Relaxed crystal structures

Pt2BiSb (P-6m2), relaxed in r2SCAN+rVV10:
{"group": "P-6m2", "cell": {"a": 4.261, "c": 5.52}, "sites": [["Pt", "2g", 0, 0, 0.255], ["Bi", "1c", "1/3", "2/3", 0], ["Sb", "1f", "2/3", "1/3", 0.5]]}

Rh2BiSb (P-6m2), relaxed in r2SCAN+rVV10:
{"group": "P-6m2", "cell": {"a": 4.032, "c": 5.637}, "sites": [["Rh", "2g", 0, 0, 0.2575], ["Bi", "1c", "1/3", "2/3", 0], ["Sb", "1f", "2/3", "1/3", 0.5]]}

Ni2BiSb (P-6m2), no spin, relaxed in r2SCAN+rVV10:
{"group": "P-6m2", "cell": {"a": 3.996, "c": 5.191}, "sites": [["Ni", "2g", 0, 0, 0.2591], ["Bi", "1c", "1/3", "2/3", 0], ["Sb", "1f", "2/3", "1/3", 0.5]]}

Rh2BiSb (P-6m2), relaxed in PBEsol:
{"group": "P-6m2", "cell": {"a": 4.029, "c": 5.607}, "sites": [["Rh", "2g", 0, 0, 0.2573], ["Bi", "1c", "1/3", "2/3", 0], ["Sb", "1f", "2/3", "1/3", 0.5]]}

PtBiSb (P213), relaxed in PBEsol:
{"group": "P2_13", "cell": {"a": 6.593}, "sites": [["Pt", "4a", 0.2598, 0.2598, 0.2598], ["Bi", "4a", 0.6212, 0.6212, 0.6212], ["Sb", "4a", 0.8767, 0.8767, 0.8767]]}

Pt2Bi3Sb (P21), relaxed in r2SCAN+rVV10:
{"group": "P2_1", "cell": {"a": 6.67, "b": 6.674, "c": 6.672, "beta": 91.26}, "sites": [["Pt", "2a", 0.2386, 0, 0.5001], ["Pt", "2a", 0.248, 0.4897, 0.9895], ["Bi", "2a", 0.118, 0.8646, 0.8708], ["Bi", "2a", 0.3745, 0.6221, 0.3716], ["Bi", "2a", 0.3797, 0.1218, 0.1308], ["Sb", "2a", 0.1245, 0.3664, 0.6242]]}
